Relaxed structures from a DFT study of the etch step *MoO + *F → MoOF(g) (the Mo is an adatom, and takes F from the terrace) on Mo(110) with 0.9 F per nm² on its terrace

They can include metastable forms and reference structures, such as a clean host or a free molecule. Learned potentials proposed many of the starting structures, and made any amorphous part.

A slab (1 F, 65 Mo and 1 O atoms), relaxed in r2SCAN+rVV10 with the first 32 atoms held:
67
Lattice="10.8912 0 0 -3.6304 10.2683 0 0 0 22.5" pbc="T T F"
Mo 0.908 1.284 6
Mo 3.63 1.284 6
Mo 6.353 1.284 6
Mo 9.076 1.284 6
Mo 0 3.851 6
Mo 2.723 3.851 6
Mo 5.446 3.851 6
Mo 8.168 3.851 6
Mo -0.908 6.418 6
Mo 1.815 6.418 6
Mo 4.538 6.418 6
Mo 7.261 6.418 6
Mo -1.815 8.985 6
Mo 0.908 8.985 6
Mo 3.63 8.985 6
Mo 6.353 8.985 6
Mo 0 0 8.223
Mo 2.723 0 8.223
Mo 5.446 0 8.223
Mo 8.168 0 8.223
Mo -0.908 2.567 8.223
Mo 1.815 2.567 8.223
Mo 4.538 2.567 8.223
Mo 7.261 2.567 8.223
Mo -1.815 5.134 8.223
Mo 0.908 5.134 8.223
Mo 3.63 5.134 8.223
Mo 6.353 5.134 8.223
Mo -2.723 7.701 8.223
Mo 0 7.701 8.223
Mo 2.723 7.701 8.223
Mo 5.446 7.701 8.223
Mo 9.073 1.287 10.449
Mo 2.718 3.816 10.415
Mo -0.919 6.421 10.443
Mo 4.54 6.414 10.434
Mo 7.27 6.423 10.444
Mo 6.37 9.003 10.427
Mo 0.909 1.283 10.457
Mo 3.643 1.276 10.45
Mo 6.343 1.286 10.463
Mo 5.438 3.843 10.471
Mo -0.008 3.858 10.454
Mo 8.165 3.853 10.457
Mo 1.796 6.43 10.454
Mo -1.805 8.983 10.46
Mo 0.912 8.982 10.479
Mo 3.628 8.987 10.473
Mo 1.812 2.575 12.547
Mo 2.682 0.067 12.588
Mo 5.403 0.072 12.636
Mo 7.346 2.508 12.575
Mo -0.907 2.574 12.596
Mo 0.889 5.141 12.57
Mo 3.532 5.147 12.58
Mo 9.041 5.132 12.594
Mo -2.678 7.678 12.601
Mo -0.025 7.724 12.632
Mo 5.442 7.7 12.619
Mo 7.25 10.243 12.561
Mo 4.55 10.259 12.607
Mo 4.595 2.596 12.692
Mo 6.401 5.102 12.692
Mo 2.803 7.666 12.724
O 4.895 4.314 13.961
F 1.45 8.583 14.113
Mo 4.565 6.37 14.418

A slab (1 F, 65 Mo and 1 O atoms), relaxed in r2SCAN+rVV10 with the first 32 atoms held:
67
Lattice="10.8912 0 0 -3.6304 10.2683 0 0 0 22.5" pbc="T T F"
Mo 0.908 1.284 6
Mo 3.63 1.284 6
Mo 6.353 1.284 6
Mo 9.076 1.284 6
Mo 0 3.851 6
Mo 2.723 3.851 6
Mo 5.446 3.851 6
Mo 8.168 3.851 6
Mo -0.908 6.418 6
Mo 1.815 6.418 6
Mo 4.538 6.418 6
Mo 7.261 6.418 6
Mo -1.815 8.985 6
Mo 0.908 8.985 6
Mo 3.63 8.985 6
Mo 6.353 8.985 6
Mo 0 0 8.223
Mo 2.723 0 8.223
Mo 5.446 0 8.223
Mo 8.168 0 8.223
Mo -0.908 2.567 8.223
Mo 1.815 2.567 8.223
Mo 4.538 2.567 8.223
Mo 7.261 2.567 8.223
Mo -1.815 5.134 8.223
Mo 0.908 5.134 8.223
Mo 3.63 5.134 8.223
Mo 6.353 5.134 8.223
Mo -2.723 7.701 8.223
Mo 0 7.701 8.223
Mo 2.723 7.701 8.223
Mo 5.446 7.701 8.223
Mo 6.357 1.294 10.439
Mo 2.688 3.831 10.417
Mo 5.452 3.831 10.432
Mo 4.537 6.413 10.431
Mo -1.812 8.986 10.447
Mo 6.367 9.005 10.426
Mo 0.902 1.285 10.456
Mo 3.637 1.277 10.455
Mo 9.069 1.295 10.461
Mo -0.018 3.86 10.451
Mo 8.165 3.861 10.465
Mo -0.913 6.417 10.471
Mo 1.809 6.417 10.492
Mo 7.262 6.428 10.459
Mo 0.914 8.983 10.474
Mo 3.627 8.997 10.451
Mo 8.149 0.016 12.584
Mo 2.647 0.052 12.586
Mo 4.565 2.533 12.585
Mo -0.91 2.612 12.592
Mo 1.809 2.575 12.551
Mo 7.251 2.578 12.596
Mo 3.673 5.046 12.562
Mo -1.782 5.14 12.603
Mo 5.417 7.699 12.619
Mo 8.174 7.683 12.628
Mo -0.119 7.788 12.631
Mo 1.8 10.237 12.622
Mo 7.228 10.252 12.56
Mo 6.345 5.131 12.695
Mo 0.952 5.187 12.69
Mo 2.741 7.708 12.714
O 2.469 6.014 13.959
F 1.393 8.578 14.141
Mo 4.6 6.309 14.407

A slab (1 F, 65 Mo and 1 O atoms), relaxed in r2SCAN+rVV10 with the first 32 atoms held:
67
Lattice="10.8912 0 0 -3.6304 10.2683 0 0 0 22.5" pbc="T T F"
Mo 0.908 1.284 6
Mo 3.63 1.284 6
Mo 6.353 1.284 6
Mo 9.076 1.284 6
Mo 0 3.851 6
Mo 2.723 3.851 6
Mo 5.446 3.851 6
Mo 8.168 3.851 6
Mo -0.908 6.418 6
Mo 1.815 6.418 6
Mo 4.538 6.418 6
Mo 7.261 6.418 6
Mo -1.815 8.985 6
Mo 0.908 8.985 6
Mo 3.63 8.985 6
Mo 6.353 8.985 6
Mo 0 0 8.223
Mo 2.723 0 8.223
Mo 5.446 0 8.223
Mo 8.168 0 8.223
Mo -0.908 2.567 8.223
Mo 1.815 2.567 8.223
Mo 4.538 2.567 8.223
Mo 7.261 2.567 8.223
Mo -1.815 5.134 8.223
Mo 0.908 5.134 8.223
Mo 3.63 5.134 8.223
Mo 6.353 5.134 8.223
Mo -2.723 7.701 8.223
Mo 0 7.701 8.223
Mo 2.723 7.701 8.223
Mo 5.446 7.701 8.223
Mo 9.064 1.299 10.444
Mo 2.703 3.832 10.417
Mo 1.807 6.418 10.45
Mo 4.541 6.419 10.428
Mo 7.282 6.415 10.437
Mo 0.913 8.971 10.447
Mo 6.361 9.029 10.419
Mo 0.907 1.292 10.459
Mo 3.64 1.276 10.461
Mo 6.36 1.285 10.484
Mo 5.436 3.837 10.472
Mo 8.167 3.848 10.46
Mo -0.009 3.855 10.463
Mo -0.908 6.413 10.452
Mo -1.805 8.983 10.456
Mo 3.633 8.992 10.484
Mo 10.884 0.009 12.55
Mo 5.369 0.032 12.623
Mo 7.308 2.497 12.634
Mo 9.917 2.545 12.596
Mo 1.844 2.584 12.56
Mo 4.469 2.618 12.636
Mo 0.885 5.149 12.594
Mo 9.064 5.131 12.606
Mo 3.636 5.154 12.608
Mo -2.687 7.671 12.585
Mo 0.046 7.718 12.598
Mo 5.548 7.673 12.564
Mo -0.927 10.264 12.586
Mo 6.37 5.151 12.671
Mo 2.67 7.764 12.699
Mo 4.571 10.165 12.708
O 4.201 8.48 13.974
F 5.742 1.705 14.107
Mo 4.636 6.394 14.395

A molecule (1 F, 1 Mo and 1 O atoms, net moment 3 μB), relaxed in r2SCAN+rVV10:
3
pbc="F F F"
Mo -0.419 -0.015 0.046
O -0.175 1.593 -0.354
F 0.594 -1.578 0.308

A slab (1 F, 65 Mo and 1 O atoms), relaxed in r2SCAN+rVV10 with the first 32 atoms held:
67
Lattice="10.8912 0 0 -3.6304 10.2683 0 0 0 22.5" pbc="T T F"
Mo 0.908 1.284 6
Mo 3.63 1.284 6
Mo 6.353 1.284 6
Mo 9.076 1.284 6
Mo 0 3.851 6
Mo 2.723 3.851 6
Mo 5.446 3.851 6
Mo 8.168 3.851 6
Mo -0.908 6.418 6
Mo 1.815 6.418 6
Mo 4.538 6.418 6
Mo 7.261 6.418 6
Mo -1.815 8.985 6
Mo 0.908 8.985 6
Mo 3.63 8.985 6
Mo 6.353 8.985 6
Mo 0 0 8.223
Mo 2.723 0 8.223
Mo 5.446 0 8.223
Mo 8.168 0 8.223
Mo -0.908 2.567 8.223
Mo 1.815 2.567 8.223
Mo 4.538 2.567 8.223
Mo 7.261 2.567 8.223
Mo -1.815 5.134 8.223
Mo 0.908 5.134 8.223
Mo 3.63 5.134 8.223
Mo 6.353 5.134 8.223
Mo -2.723 7.701 8.223
Mo 0 7.701 8.223
Mo 2.723 7.701 8.223
Mo 5.446 7.701 8.223
Mo 9.078 1.285 10.45
Mo 2.713 3.812 10.425
Mo -0.906 6.421 10.45
Mo 1.794 6.427 10.435
Mo 4.538 6.417 10.445
Mo 6.374 9.004 10.431
Mo 0.911 1.281 10.462
Mo 3.646 1.274 10.456
Mo 6.349 1.279 10.461
Mo 5.44 3.84 10.473
Mo -0.006 3.855 10.453
Mo 8.167 3.854 10.457
Mo 7.269 6.424 10.451
Mo -1.801 8.985 10.462
Mo 0.918 8.982 10.462
Mo 3.641 8.988 10.459
Mo 1.812 2.548 12.548
Mo 3.498 5.135 12.538
Mo 2.757 0.025 12.592
Mo 5.453 0.031 12.592
Mo 7.35 2.505 12.576
Mo -0.896 2.566 12.597
Mo 9.05 5.125 12.598
Mo 0.878 5.16 12.591
Mo -2.702 7.686 12.595
Mo 0.027 7.702 12.592
Mo 5.437 7.675 12.637
Mo 7.254 10.235 12.561
Mo 4.534 10.263 12.612
Mo 4.598 2.639 12.689
Mo 6.412 5.105 12.69
Mo 2.76 7.693 12.697
O 4.875 4.418 13.945
Mo 4.524 6.382 14.508
F 4.215 7.307 16.105

A slab (1 F, 65 Mo and 1 O atoms), relaxed in r2SCAN+rVV10 with the first 32 atoms held:
67
Lattice="10.8912 0 0 -3.6304 10.2683 0 0 0 22.5" pbc="T T F"
Mo 0.908 1.284 6
Mo 3.63 1.284 6
Mo 6.353 1.284 6
Mo 9.076 1.284 6
Mo 0 3.851 6
Mo 2.723 3.851 6
Mo 5.446 3.851 6
Mo 8.168 3.851 6
Mo -0.908 6.418 6
Mo 1.815 6.418 6
Mo 4.538 6.418 6
Mo 7.261 6.418 6
Mo -1.815 8.985 6
Mo 0.908 8.985 6
Mo 3.63 8.985 6
Mo 6.353 8.985 6
Mo 0 0 8.223
Mo 2.723 0 8.223
Mo 5.446 0 8.223
Mo 8.168 0 8.223
Mo -0.908 2.567 8.223
Mo 1.815 2.567 8.223
Mo 4.538 2.567 8.223
Mo 7.261 2.567 8.223
Mo -1.815 5.134 8.223
Mo 0.908 5.134 8.223
Mo 3.63 5.134 8.223
Mo 6.353 5.134 8.223
Mo -2.723 7.701 8.223
Mo 0 7.701 8.223
Mo 2.723 7.701 8.223
Mo 5.446 7.701 8.223
Mo 3.629 1.282 10.449
Mo 2.702 3.831 10.429
Mo -0.909 6.414 10.45
Mo 4.538 6.42 10.444
Mo 7.282 6.408 10.435
Mo 6.364 9.023 10.426
Mo 0.905 1.286 10.462
Mo 6.357 1.288 10.462
Mo 9.06 1.292 10.456
Mo 5.435 3.848 10.459
Mo -0.015 3.85 10.463
Mo 8.159 3.853 10.461
Mo 1.807 6.412 10.451
Mo -1.809 8.981 10.453
Mo 0.91 8.981 10.457
Mo 3.636 8.995 10.473
Mo 0.006 0.019 12.549
Mo 5.578 7.701 12.539
Mo 2.711 0.002 12.598
Mo 5.358 0.062 12.575
Mo 7.254 2.537 12.592
Mo 9.95 2.543 12.592
Mo 1.823 2.601 12.561
Mo 4.543 2.572 12.612
Mo 9.047 5.134 12.591
Mo 0.887 5.151 12.597
Mo 3.639 5.16 12.635
Mo -2.693 7.676 12.592
Mo 0.026 7.711 12.599
Mo 6.317 5.14 12.696
Mo 2.662 7.731 12.691
Mo 4.478 10.199 12.687
O 4.2 8.415 13.944
Mo 4.542 6.449 14.507
F 4.838 5.503 16.095

A slab (1 F, 65 Mo and 1 O atoms), relaxed in r2SCAN+rVV10 with the first 32 atoms held:
67
Lattice="10.8912 0 0 -3.6304 10.2683 0 0 0 22.5" pbc="T T F"
Mo 0.908 1.284 6
Mo 3.63 1.284 6
Mo 6.353 1.284 6
Mo 9.076 1.284 6
Mo 0 3.851 6
Mo 2.723 3.851 6
Mo 5.446 3.851 6
Mo 8.168 3.851 6
Mo -0.908 6.418 6
Mo 1.815 6.418 6
Mo 4.538 6.418 6
Mo 7.261 6.418 6
Mo -1.815 8.985 6
Mo 0.908 8.985 6
Mo 3.63 8.985 6
Mo 6.353 8.985 6
Mo 0 0 8.223
Mo 2.723 0 8.223
Mo 5.446 0 8.223
Mo 8.168 0 8.223
Mo -0.908 2.567 8.223
Mo 1.815 2.567 8.223
Mo 4.538 2.567 8.223
Mo 7.261 2.567 8.223
Mo -1.815 5.134 8.223
Mo 0.908 5.134 8.223
Mo 3.63 5.134 8.223
Mo 6.353 5.134 8.223
Mo -2.723 7.701 8.223
Mo 0 7.701 8.223
Mo 2.723 7.701 8.223
Mo 5.446 7.701 8.223
Mo 3.622 1.273 10.441
Mo 9.075 1.28 10.445
Mo -0.01 3.85 10.446
Mo 2.698 3.825 10.425
Mo -0.902 6.417 10.45
Mo 1.809 6.427 10.444
Mo 7.283 6.436 10.421
Mo 0.9 1.276 10.461
Mo 6.344 1.293 10.479
Mo 5.423 3.841 10.46
Mo 8.163 3.847 10.465
Mo 4.561 6.428 10.459
Mo -1.812 8.991 10.46
Mo 0.913 8.991 10.459
Mo 3.631 8.986 10.463
Mo 6.346 8.994 10.462
Mo 2.744 0.038 12.584
Mo 7.325 2.539 12.648
Mo 1.819 2.578 12.563
Mo 9.958 2.563 12.594
Mo -1.755 5.134 12.601
Mo 0.847 5.149 12.615
Mo 3.504 5.152 12.607
Mo 6.426 5.205 12.631
Mo -2.715 7.695 12.565
Mo -0.002 7.715 12.587
Mo 2.697 7.723 12.626
Mo 5.423 7.677 12.634
Mo 1.818 10.258 12.583
Mo 4.528 10.265 12.6
Mo 7.243 10.263 12.578
Mo 4.531 2.626 12.68
O 5.983 3.44 13.973
Mo 4.918 5.04 14.563
F 4.527 6.251 15.942
